Relaxed surfaces of Cu2MgSiTe3Se (Cm)

Miller indices refer to the conventional cell with roughly a = 8.5 Å, b = 8.5 Å, c = 7.1 Å, beta = 125.8°. A slab's termination, or an adsorbate's site, needn't be the most stable one. Unless it was free, the lattice is the bulk crystal's, which may come from another functional.

A (001) slab (6 Cu, 3 Mg, 3 Se, 3 Si and 9 Te atoms), relaxed in r2SCAN+rVV10 with the first 14 atoms held:
24
Lattice="6.0013 0 0 -0.0052 6.0013 0 0 0 31.5578" pbc="T T F"
Se 3.148 3.151 11.581
Te 5.879 5.884 11.646
Cu 4.472 1.621 12.906
Cu 1.617 4.474 12.906
Te 2.951 0.134 14.323
Te 0.132 2.951 14.323
Si 1.492 1.493 15.879
Mg 4.641 4.645 15.955
Se 0.202 0.202 17.327
Te 2.933 2.936 17.392
Cu 4.673 1.525 18.652
Cu 1.521 4.674 18.652
Te 3.187 0.002 20.069
Te 0 3.187 20.069
Te 3.266 0.022 8.525
Te 5.642 2.892 8.522
Cu 1.406 4.508 8.461
Mg 1.574 1.604 10.145
Si 4.439 4.444 10.131
Si 4.521 4.523 21.634
Mg 1.622 1.625 21.745
Se 3.375 3.097 23.058
Cu 1.664 4.551 23.199
Te 5.779 0.041 23.274

A (010) slab (6 Cu, 3 Mg, 3 Se, 3 Si and 9 Te atoms), relaxed in r2SCAN+rVV10:
24
Lattice="7.0985 0 0 -2.1172 6.867 0 0 0 26.8463" pbc="T T F"
Te 2.577 0.872 6.962
Cu 0.426 0.468 7.958
Te 1.721 4.328 8.909
Si 1.359 6.831 9.052
Se 5.723 0.703 9.294
Mg -0.426 2.976 9.915
Cu 7.015 0.003 11.198
Te 2.314 0.854 11.151
Cu 2.256 3.44 11.261
Te 4.75 4.307 11.402
Te 6.082 0.932 13.423
Si 6.02 3.489 13.423
Se 1.214 4.038 13.423
Mg 1.395 6.637 13.423
Te 4.75 4.307 15.444
Cu 7.015 0.003 15.648
Cu 2.256 3.44 15.586
Te 2.314 0.854 15.695
Mg -0.426 2.976 16.932
Se 5.723 0.703 17.553
Si 1.359 6.831 17.794
Te 1.721 4.328 17.937
Cu 0.426 0.468 18.888
Te 2.577 0.872 19.885

A (001) slab (6 Cu, 3 Mg, 3 Se, 3 Si and 9 Te atoms), relaxed in r2SCAN+rVV10 with the first 12 atoms held:
24
Lattice="6.0013 0 0 -0.0052 6.0013 0 0 0 30.1404" pbc="T T F"
Cu 4.569 1.421 11.489
Cu 1.417 4.57 11.489
Te 5.897 3.083 12.906
Te 3.078 5.899 12.906
Mg 1.59 1.592 14.538
Si 4.438 4.441 14.462
Se 3.148 3.151 15.91
Te 5.879 5.884 15.975
Cu 4.472 1.621 17.234
Cu 1.617 4.474 17.234
Te 2.951 0.134 18.652
Te 0.132 2.951 18.652
Te 2.765 0.002 7.157
Te 0 2.765 7.157
Si 1.384 1.386 8.693
Mg 4.533 4.537 8.725
Se 0.092 0.092 10.19
Te 2.823 2.826 10.26
Si 1.51 1.511 20.242
Mg 4.639 4.643 20.255
Se 0.099 0.099 21.799
Te 3.007 3.009 21.892
Cu 4.289 1.121 22.559
Cu 1.118 4.29 22.559

A (110) slab (12 Cu, 6 Mg, 6 Se, 6 Si and 18 Te atoms), relaxed in r2SCAN+rVV10 with the first 22 atoms held:
48
Lattice="7.0985 0 0 -2.1172 10.9201 0 0 0 30.3381" pbc="T T F"
Te 6.218 3.888 11.635
Te 1.61 9.348 11.635
Mg 3.637 3.189 12.499
Mg -0.971 8.649 12.499
Te 7.008 0.156 13.081
Te 2.4 5.616 13.081
Cu 0.003 5.037 13.757
Cu 2.494 10.497 13.757
Se 3.453 1.561 14.513
Se -1.155 7.021 14.513
Si 1.21 1.167 15
Si 3.701 6.627 15
Te -0.091 3.255 15.587
Te 2.4 8.715 15.587
Cu 4.611 2.715 16.295
Cu 0.003 8.175 16.295
Te 3.727 5.03 16.975
Te -0.88 10.49 16.975
Mg 1.146 4.331 17.839
Mg 3.637 9.791 17.839
Te 4.517 1.298 18.42
Te -0.091 6.758 18.42
Te 0.49 9.94 7.546
Te 4.969 4.807 7.6
Cu -1.54 9.528 8.91
Cu 2.837 4.276 8.966
Se 1.302 6.059 9.018
Se 5.956 0.307 9.071
Mg 5.098 2.649 9.155
Si 1.572 10.766 9.54
Si -0.831 5.608 9.621
Te 2.425 2.092 10.227
Te 4.851 7.592 10.319
Cu -0.079 1.524 10.898
Cu 2.409 6.996 10.902
Cu 2.165 0.457 19.144
Cu 4.65 6.015 19.191
Se 3.448 8.081 19.744
Se 1.061 2.598 19.763
Si 5.904 2.331 20.364
Si 1.231 7.681 20.412
Cu 2.237 4.213 21.029
Cu 4.501 9.701 21.029
Te 4.715 4.407 21.194
Te -0.075 9.796 21.168
Mg 3.251 1.52 21.296
Te 5.781 0.777 22.314
Te 1.227 6.141 22.306

A (111) slab (8 Cu, 4 Mg, 4 Se, 4 Si and 12 Te atoms), relaxed in r2SCAN+rVV10 with the first 12 atoms held:
32
Lattice="6.0013 0 0 -2.9408 10.6355 0 0 0 27.0008" pbc="T T F"
Mg 1.59 0.307 11.359
Te -0.117 2.521 11.645
Cu 1.623 4.389 11.943
Te 0.137 6.436 12.313
Si 1.497 8.504 12.835
Se 0.207 10.372 13.356
Cu 4.472 1.739 13.645
Te 2.951 3.756 14.034
Mg -1.356 5.893 14.602
Te 2.939 8.107 14.888
Cu -1.323 9.975 15.186
Te 0.132 1.386 15.556
Te -0.357 3.459 7.497
Te -0.504 7.6 7.944
Cu 1.301 1.854 8.198
Mg 0.948 5.535 8.935
Te 3.22 0.692 9.087
Cu 1.114 8.843 9.27
Si 4.384 2.913 9.605
Se 3.171 4.827 10.164
Cu -1.305 6.8 10.226
Te 3.026 8.725 10.83
Si 1.519 3.433 16.111
Se 0.263 5.36 16.56
Cu 1.707 7.279 16.996
Te 0.015 9.242 17.255
Mg 4.499 0.939 17.795
Cu 4.324 5.089 17.83
Te 2.804 3.099 18.251
Si -1.985 9.105 18.713
Te 3.111 6.878 19.112
Se 0.119 0.228 19.675

A (010) slab (12 Cu, 6 Mg, 6 Se, 6 Si and 18 Te atoms), relaxed in r2SCAN+rVV10:
48
Lattice="8.4834 0 0 0.1474 11.4919 0 0 0 27.3165" pbc="T T F"
Te 6.564 4.056 6.803
Te 2.258 4.267 7.325
Cu 4.643 5.23 7.822
Cu 8.435 5.292 7.92
Mg 6.345 2.763 9.211
Si 6.647 8.755 9.192
Te 4.522 7.241 9.313
Te 0.275 1.251 9.372
Se 4.1 1.415 9.411
Si 2.274 2.789 9.371
Se 8.356 7.128 9.429
Mg 2.092 7.616 10.578
Te 6.511 10.189 11.344
Cu 4.227 0.096 11.393
Te 2.196 4.41 11.392
Te 6.386 4.451 11.527
Cu 8.544 5.819 11.473
Cu 8.456 0.145 11.643
Cu 4.258 5.943 11.551
Te 2.24 10.16 11.724
Si 6.484 2.949 13.547
Te 4.444 1.389 13.637
Se 4.14 7.218 13.647
Mg 6.349 8.6 13.605
Se 8.308 1.472 13.669
Mg 2.034 2.854 13.711
Te 0.276 7.135 13.68
Si 2.316 8.695 13.77
Te 6.408 4.414 15.593
Cu 4.288 5.891 15.673
Cu 4.229 0.073 15.843
Cu 8.426 0.197 15.765
Te 2.218 10.197 15.789
Cu 8.542 5.842 15.923
Te 6.512 10.156 15.925
Te 2.195 4.443 15.973
Mg 6.26 1.871 16.738
Se 4.041 1.382 17.887
Te 4.59 6.997 17.944
Se 8.416 7.161 17.906
Si 6.589 8.535 17.945
Te 0.206 1.495 18.004
Si 2.331 3.009 18.124
Mg 2.177 8.509 18.105
Cu 4.266 11.038 19.397
Cu 0.475 10.976 19.495
Te 6.573 10.013 19.992
Te 2.396 9.802 20.513
